Relaxed structures from a DFT study of one CO2 molecule in porous organosilicate glass (SiCOH) with two methyl groups to three Si (modelled as Si27C18O45H54)

They can include metastable forms, forms that only their symmetry keeps from distorting, and reference structures, such as a clean host or a free molecule. Many lattices were held, and may come from another functional. Learned potentials proposed many of the starting structures, and made any amorphous part.

A cell of the film with one added CO2 (19 C, 54 H, 47 O and 27 Si atoms), relaxed in r2SCAN+rVV10:
147
Lattice="13.3844 -0.1208 0.0651 -0.1024 13.5384 -0.6705 0.1121 -0.6492 11.4552" pbc="T T T"
C 0.947 7.909 0.21
C 7.54 11.947 0.171
O 10.367 12.16 0.181
H 11.343 5.245 0.302
H 0.56 6.887 0.292
H 7.547 10.865 0.339
H 2.727 0.271 0.372
O 6.067 4.787 0.38
H 1.852 12.413 0.448
Si 8.502 2.006 0.525
H 0.16 8.606 0.513
Si 11.827 11.528 0.501
H 6.616 12.348 0.6
C 2.616 13.18 0.598
H 3.589 12.683 0.659
O 12.245 1.335 0.765
O 5.083 1.621 0.903
H 1.779 8.004 0.911
Si 9.026 12.726 0.922
O 2.835 4.69 1.344
O 12.697 12.624 1.341
O 9.098 0.811 1.428
O 11.711 10.182 1.378
O 7.874 3.158 1.473
H 1.787 10.464 1.511
Si 6.711 4.268 1.788
C 3.409 5.605 1.782
Si 12.75 0.715 2.166
H 8.216 6.148 2.176
O 3.967 6.535 2.225
H 2.87 9.259 2.22
H 11.022 7.361 2.419
C 2.312 10.177 2.425
O 0.844 1.382 2.465
Si 4.979 1.999 2.481
H 9.571 8.367 2.522
O 9.109 12.363 2.499
O 5.517 3.537 2.645
H 3.039 10.964 2.648
Si 2.306 0.703 2.711
C 7.413 5.664 2.741
O 3.415 1.886 2.912
Si 11.579 9.694 2.933
H 6.644 6.412 2.955
C 10.548 8.174 2.979
H 7.058 0.869 3.175
O 11.708 1.146 3.321
H 5.646 -0.164 3.479
C 6.015 0.868 3.506
O 13.064 9.379 3.497
H 7.831 5.316 3.691
O 10.898 10.894 3.796
Si 1.173 9.961 3.862
H 1.878 5.348 4.048
H 10.379 7.83 4.003
Si 9.729 12.017 3.962
O 2.225 -0.129 4.117
H 4.746 8.396 4.114
H 3.41 4.539 4.449
H 6.003 1.199 4.55
H 4.647 10.082 4.648
Si 1.103 12.949 4.622
H 7.931 10.513 4.701
O 1.073 11.345 4.71
H 1.859 3.776 4.84
C 2.39 4.732 4.797
Si 11.783 0.758 4.911
O 1.76 8.825 4.867
C 4.62 9.043 4.989
O 13.111 -0.156 5.076
C 8.398 11.427 5.082
H 7.617 12.187 5.181
O 10.494 -0.172 5.264
H 12.281 7.577 5.545
H 12.634 2.932 5.612
H 3.435 2.433 5.718
H 5.476 8.884 5.652
Si 3.046 8.621 5.847
C 11.861 2.246 5.975
H 10.915 2.794 6.008
H 4.234 12.007 6
H 4.446 1.051 6.126
H 8.795 11.218 6.081
O 3.086 7.067 6.286
Si 2.343 5.628 6.397
H 5.632 12.974 6.513
C 3.832 1.849 6.551
C 12.351 7.929 6.578
H 12.971 8.83 6.577
O 1.706 -0.032 6.711
O 0.786 5.841 6.814
C 4.944 12.179 6.816
H 11.345 8.196 6.918
H 5.528 11.262 6.947
H 12.132 1.97 6.999
H 4.47 2.503 7.153
O 2.854 9.535 7.172
H 11.747 11.971 7.164
H 9.723 0.796 7.406
Si 2.5 1.09 7.566
O 3.136 4.819 7.576
Si 13.056 6.619 7.655
H 11.218 10.385 7.753
O 1.411 2.185 8.089
O 11.834 5.64 8.132
C 11.523 11.388 8.065
H 8.336 1.559 8.212
H 7.474 3.966 8.283
C 9.251 0.98 8.375
O 0.833 10.712 8.356
Si 4.083 12.627 8.384
Si 2.332 10.14 8.57
H 10.679 11.861 8.577
H 8.954 0.015 8.798
O 3.132 0.313 8.851
O 0.383 7.382 8.911
O 10.72 3.356 8.959
O 3.33 11.332 9.015
Si 3.29 4.984 9.182
Si 12.985 11.313 9.175
C 7.518 4.272 9.332
Si 11.791 4.531 9.32
O 13.284 3.89 9.367
H 7.649 5.36 9.35
Si 10.378 1.868 9.521
Si 1.123 2.985 9.47
O 2.791 6.45 9.611
O 0.081 12.923 9.575
O 11.789 1.068 9.678
O 4.814 4.796 9.655
O 2.302 9.013 9.732
H 8.407 3.829 9.783
O 2.425 3.824 9.908
Si 1.631 7.541 9.944
O 5.289 -0.397 10.131
O 5.55 2.272 10.061
Si 5.983 3.845 10.24
H 7.613 11.475 10.547
O 0.765 1.916 10.627
O 12.653 10.498 10.559
Si 12.965 0.699 10.722
Si 5.845 0.902 10.887
C 11.304 5.294 10.926
H 10.238 5.548 10.898
O 7.452 0.734 11.031
O 9.732 2.012 11.017
H 11.861 6.211 11.129

A cell of the film with one added CO2 (19 C, 54 H, 47 O and 27 Si atoms), relaxed in r2SCAN+rVV10:
147
Lattice="13.3844 -0.1208 0.0651 -0.1024 13.5384 -0.6705 0.1121 -0.6492 11.4552" pbc="T T T"
H 0.439 6.876 0.217
C 0.861 7.886 0.172
C 7.51 11.982 0.231
O 10.345 12.151 0.214
O 6.127 4.811 0.288
H 11.224 5.271 0.284
H 2.707 0.251 0.373
H 7.51 10.904 0.417
Si 8.496 2.015 0.481
H 0.084 8.603 0.452
Si 11.812 11.53 0.527
H 1.844 12.4 0.475
C 2.608 13.171 0.607
H 6.602 12.402 0.676
H 3.582 12.678 0.663
O 12.227 1.358 0.813
O 5.094 1.587 0.883
H 1.664 7.934 0.911
Si 9.016 12.758 0.944
O 9.112 0.84 1.401
O 7.864 3.159 1.436
O 11.715 10.188 1.413
O 12.682 12.633 1.354
H 1.725 10.434 1.511
Si 6.703 4.288 1.716
Si 12.746 0.719 2.201
H 8.302 6.076 2.177
H 2.808 9.21 2.179
Si 4.982 2.022 2.448
H 9.69 8.232 2.449
C 2.284 10.143 2.405
O 0.844 1.376 2.492
H 11.202 7.313 2.474
O 9.105 12.446 2.529
O 5.496 3.569 2.556
O 10.623 3.919 2.628
H 3.04 10.913 2.586
Si 2.317 0.71 2.714
C 7.415 5.676 2.678
H 6.689 6.487 2.787
O 3.415 1.907 2.873
C 10.642 8.108 2.977
Si 11.573 9.693 2.965
H 7.072 0.952 3.205
O 11.719 1.135 3.381
C 9.955 3.363 3.409
H 5.672 -0.096 3.525
C 6.024 0.942 3.52
O 13.055 9.485 3.581
H 7.706 5.349 3.682
O 10.783 10.836 3.807
Si 1.203 9.967 3.892
H 2.029 5.359 3.999
H 10.419 7.777 3.995
Si 9.687 12.025 3.986
O 2.272 -0.104 4.132
O 9.28 2.836 4.206
H 4.771 8.351 4.186
H 3.493 4.512 4.51
H 5.994 1.311 4.551
Si 1.152 12.94 4.626
H 4.639 10.049 4.672
H 7.784 10.631 4.67
H 1.9 3.787 4.779
C 2.457 4.729 4.787
O 1.246 11.34 4.768
O 1.767 8.79 4.864
O 13.126 -0.313 5.004
Si 11.836 0.673 4.955
C 4.618 9.02 5.041
C 8.313 11.496 5.082
H 7.589 12.308 5.202
O 10.528 -0.219 5.32
H 12.231 7.606 5.538
H 12.814 2.78 5.702
H 5.464 8.889 5.723
H 3.443 2.497 5.795
Si 3.03 8.599 5.878
H 4.169 11.981 5.99
H 4.413 1.068 6.137
C 12.038 2.104 6.079
H 8.689 11.229 6.075
H 11.118 2.681 6.205
O 3.071 7.049 6.328
Si 2.316 5.61 6.39
H 5.566 12.97 6.464
C 3.83 1.87 6.6
C 12.32 7.94 6.575
H 12.943 8.839 6.578
O 1.644 0.059 6.705
O 0.74 5.833 6.727
C 4.896 12.167 6.787
H 11.323 8.205 6.939
H 5.497 11.26 6.91
H 12.366 1.766 7.068
H 4.497 2.478 7.218
O 2.81 9.521 7.19
H 11.748 12.051 7.215
H 9.784 0.741 7.392
Si 2.483 1.118 7.6
O 3.035 4.796 7.611
Si 13.046 6.612 7.616
H 11.237 10.44 7.745
H 8.39 1.537 8.145
O 11.837 5.632 8.117
C 11.526 11.435 8.093
O 1.422 2.217 8.162
H 7.427 3.861 8.161
C 9.294 0.953 8.346
O 0.823 10.739 8.388
Si 4.066 12.611 8.373
Si 2.311 10.138 8.591
H 10.67 11.878 8.613
H 8.976 0.002 8.785
O 0.419 7.364 8.85
O 3.098 0.285 8.857
O 10.746 3.341 8.92
O 3.333 11.315 9.022
C 7.5 4.211 9.196
Si 3.271 4.99 9.204
H 7.636 5.297 9.165
Si 12.979 11.337 9.213
Si 11.781 4.538 9.317
O 13.284 3.922 9.428
Si 10.397 1.862 9.497
Si 1.122 3.015 9.541
H 8.399 3.783 9.64
O 4.815 4.78 9.59
O 2.813 6.469 9.635
O 0.081 12.935 9.645
O 11.806 1.072 9.707
O 2.273 9.017 9.757
Si 1.619 7.533 9.936
O 5.531 2.258 10.043
O 2.42 3.857 9.998
O 5.29 -0.408 10.097
Si 5.989 3.83 10.165
O 12.63 10.499 10.58
H 7.558 11.494 10.606
O 0.76 1.937 10.69
Si 12.962 0.716 10.775
H 10.145 5.539 10.812
Si 5.842 0.888 10.861
C 11.213 5.306 10.893
O 7.452 0.728 10.993
O 9.72 2.03 10.976
H 11.742 6.237 11.111

A cell of the film with one added CO2 (19 C, 54 H, 47 O and 27 Si atoms), relaxed in r2SCAN+rVV10:
147
Lattice="13.3844 -0.1208 0.0651 -0.1024 13.5384 -0.6705 0.1121 -0.6492 11.4552" pbc="T T T"
C 7.567 11.949 0.144
H 0.459 6.92 0.224
C 0.877 7.931 0.167
O 10.384 12.167 0.195
H 2.731 0.258 0.346
H 11.239 5.282 0.267
H 7.572 10.871 0.337
O 5.998 4.754 0.415
H 0.096 8.649 0.436
H 1.857 12.403 0.427
Si 8.528 2.017 0.477
Si 11.846 11.54 0.514
H 6.631 12.359 0.535
H 3.594 12.673 0.634
C 2.621 13.171 0.574
O 12.255 1.348 0.75
O 5.121 1.611 0.873
H 1.677 7.992 0.906
Si 9.036 12.747 0.911
O 12.718 12.645 1.336
O 9.11 0.826 1.395
O 7.907 3.188 1.399
O 11.732 10.205 1.408
H 1.724 10.487 1.526
Si 6.713 4.238 1.785
H 8.126 6.198 2.12
Si 12.767 0.736 2.151
H 2.798 9.252 2.187
O 0.866 1.399 2.439
C 2.275 10.183 2.42
Si 5.011 1.935 2.462
H 11.072 7.382 2.474
H 9.603 8.367 2.508
O 9.095 12.413 2.496
H 3.03 10.949 2.618
H 5.507 13.219 2.593
Si 2.319 0.701 2.685
O 5.613 3.435 2.699
C 7.397 5.654 2.728
O 3.438 1.877 2.872
H 6.605 6.35 3.017
C 10.565 8.197 3.002
Si 11.574 9.732 2.966
H 7.037 0.728 3.192
O 11.736 1.171 3.312
C 5.971 0.699 3.441
H 7.907 5.317 3.636
O 13.049 9.45 3.567
O 10.854 10.925 3.805
Si 1.18 9.989 3.895
H 2.093 5.371 3.999
H 10.365 7.867 4.026
Si 9.711 12.073 3.962
O 2.236 -0.123 4.092
H 4.768 8.376 4.14
O 8.853 2.611 4.379
H 5.864 0.9 4.512
H 3.554 4.525 4.525
H 4.643 10.074 4.625
Si 1.123 12.973 4.612
H 7.864 10.632 4.705
H 1.96 3.801 4.785
C 2.516 4.743 4.792
O 1.151 11.37 4.756
Si 11.818 0.769 4.898
O 1.769 8.831 4.874
O 13.111 -0.203 5.037
C 4.626 9.045 4.996
C 8.369 11.525 5.089
C 8.042 2.58 5.218
H 7.616 12.312 5.201
O 10.499 -0.121 5.254
H 12.275 7.584 5.514
H 12.806 2.869 5.617
H 3.495 2.462 5.719
H 5.48 8.916 5.668
Si 3.051 8.629 5.86
C 11.988 2.237 5.98
H 11.088 2.855 6.021
H 4.2 12.003 5.978
O 7.227 2.553 6.058
H 8.765 11.294 6.083
H 4.507 1.096 6.18
O 3.094 7.082 6.314
Si 2.367 5.629 6.391
C 12.354 7.927 6.549
H 12.966 8.833 6.549
H 5.603 12.976 6.469
C 3.873 1.895 6.573
O 1.695 0.068 6.677
O 0.788 5.829 6.736
C 4.92 12.18 6.784
H 11.351 8.182 6.904
H 5.509 11.267 6.914
H 12.248 1.935 6.999
H 4.495 2.561 7.176
O 2.865 9.555 7.174
H 11.711 11.992 7.203
H 9.747 0.819 7.359
Si 2.52 1.145 7.562
O 3.106 4.834 7.613
Si 13.083 6.613 7.605
H 11.228 10.382 7.765
O 1.45 2.247 8.107
O 11.869 5.635 8.102
C 11.514 11.385 8.094
H 8.359 1.528 8.216
C 9.294 0.973 8.342
H 7.572 3.958 8.384
O 0.831 10.714 8.354
Si 4.081 12.64 8.361
Si 2.334 10.155 8.571
H 10.667 11.826 8.63
H 9.034 -0.009 8.751
O 3.129 0.325 8.833
O 0.442 7.377 8.842
O 10.757 3.354 8.917
O 3.326 11.354 9.01
Si 3.305 5.007 9.213
Si 12.991 11.314 9.186
Si 11.805 4.543 9.303
O 13.302 3.919 9.416
C 7.562 4.278 9.43
H 7.688 5.366 9.445
Si 10.42 1.866 9.482
Si 1.15 3.017 9.502
O 11.834 1.074 9.648
O 4.841 4.802 9.634
O 2.828 6.479 9.65
O 0.098 12.921 9.582
O 2.307 9.031 9.735
H 8.427 3.84 9.932
Si 1.641 7.554 9.929
O 5.559 2.276 10.039
O 2.443 3.859 9.973
O 5.306 -0.391 10.09
Si 5.984 3.846 10.262
H 7.672 11.452 10.515
O 0.797 1.916 10.631
O 12.668 10.497 10.572
Si 12.991 0.705 10.713
H 10.186 5.58 10.791
Si 5.87 0.903 10.851
C 11.247 5.322 10.877
O 7.479 0.74 10.981
O 9.773 2.005 10.976
H 11.797 6.24 11.1

A cell of the film with one added CO2 (19 C, 54 H, 47 O and 27 Si atoms), relaxed in r2SCAN+rVV10:
147
Lattice="13.3844 -0.1208 0.0651 -0.1024 13.5384 -0.6705 0.1121 -0.6492 11.4552" pbc="T T T"
H 0.414 6.876 0.247
C 0.837 7.885 0.2
C 7.508 11.968 0.204
O 10.335 12.153 0.247
O 6.091 4.806 0.335
H 11.197 5.271 0.316
H 2.686 0.245 0.405
H 7.502 10.89 0.393
Si 8.472 2.005 0.51
H 0.059 8.603 0.48
H 1.816 12.396 0.504
Si 11.798 11.525 0.558
H 6.582 12.388 0.61
C 2.582 13.164 0.638
H 3.555 12.669 0.697
O 12.205 1.346 0.836
O 5.073 1.576 0.918
H 1.64 7.933 0.937
Si 8.992 12.746 0.963
O 9.081 0.83 1.435
O 11.696 10.182 1.441
O 12.671 12.626 1.385
O 7.842 3.154 1.461
H 1.699 10.43 1.546
Si 6.679 4.277 1.755
Si 12.725 0.713 2.225
H 8.283 6.061 2.221
H 2.779 9.205 2.215
C 2.256 10.138 2.441
O 0.821 1.377 2.518
Si 4.961 2.006 2.484
H 11.163 7.31 2.5
H 9.656 8.237 2.479
O 9.054 12.418 2.547
O 5.48 3.551 2.599
O 10.616 3.913 2.64
H 3.012 10.907 2.625
Si 2.29 0.704 2.745
C 7.396 5.66 2.722
H 6.673 6.472 2.839
O 3.393 1.896 2.907
C 10.608 8.107 3.005
Si 11.546 9.688 2.993
H 7.045 0.921 3.234
O 11.695 1.129 3.402
C 9.944 3.359 3.419
H 5.639 -0.118 3.557
C 5.998 0.918 3.552
O 13.025 9.476 3.614
H 7.69 5.326 3.722
O 10.755 10.836 3.829
Si 1.173 9.961 3.926
H 2.01 5.363 4.031
H 10.386 7.777 4.023
Si 9.65 12.016 4.006
O 2.235 -0.111 4.162
O 9.268 2.834 4.216
H 4.73 8.342 4.202
H 3.472 4.511 4.541
H 5.974 1.285 4.584
H 4.612 10.038 4.695
H 7.775 10.601 4.732
Si 1.115 12.935 4.657
H 1.878 3.786 4.803
C 2.436 4.728 4.817
O 1.212 11.335 4.8
O 1.737 8.785 4.898
O 13.088 -0.32 5.038
Si 11.8 0.667 4.977
C 4.588 9.007 5.061
C 8.29 11.486 5.119
H 7.552 12.287 5.223
O 10.484 -0.218 5.327
H 12.21 7.59 5.562
H 12.779 2.772 5.727
H 5.438 8.869 5.736
H 3.411 2.486 5.814
Si 3.003 8.593 5.907
H 4.146 11.97 6.02
C 11.999 2.098 6.102
H 8.675 11.25 6.116
H 4.384 1.061 6.162
H 11.081 2.677 6.225
Si 2.293 5.604 6.423
O 3.042 7.046 6.364
H 5.54 12.964 6.494
C 3.799 1.863 6.622
C 12.296 7.927 6.599
H 12.916 8.828 6.601
O 1.61 0.055 6.735
O 0.717 5.82 6.761
C 4.872 12.161 6.818
H 5.473 11.255 6.945
H 11.296 8.19 6.959
H 12.324 1.759 7.092
H 4.464 2.476 7.237
O 2.794 9.521 7.217
H 11.707 12.036 7.251
H 9.758 0.736 7.421
Si 2.453 1.114 7.625
O 3.017 4.79 7.642
Si 13.022 6.603 7.645
H 11.209 10.422 7.784
O 11.811 5.625 8.148
C 11.493 11.419 8.131
H 8.366 1.533 8.176
O 1.395 2.215 8.189
H 7.419 3.859 8.219
C 9.27 0.948 8.375
O 0.797 10.729 8.41
Si 4.039 12.609 8.402
Si 2.288 10.134 8.617
H 10.639 11.857 8.657
H 8.95 -0.003 8.814
O 3.072 0.282 8.882
O 0.392 7.361 8.878
O 10.722 3.335 8.954
O 3.305 11.313 9.053
Si 3.248 4.985 9.235
H 7.615 5.297 9.223
Si 12.955 11.328 9.241
C 7.481 4.21 9.254
Si 11.756 4.532 9.35
Si 10.375 1.854 9.526
O 13.26 3.918 9.462
Si 1.098 3.01 9.57
O 4.791 4.778 9.627
O 11.784 1.063 9.73
H 8.376 3.784 9.708
O 2.785 6.463 9.663
O 0.06 12.927 9.666
O 2.249 9.012 9.782
O 2.397 3.849 10.028
Si 1.593 7.528 9.963
O 5.262 -0.41 10.126
O 5.504 2.257 10.083
Si 5.962 3.829 10.21
O 12.616 10.493 10.611
H 7.601 11.475 10.576
O 0.738 1.928 10.716
Si 12.941 0.706 10.798
H 10.12 5.538 10.84
Si 5.817 0.883 10.894
C 11.188 5.303 10.923
O 7.427 0.723 11.02
O 9.701 2.014 11.008
H 11.718 6.235 11.139
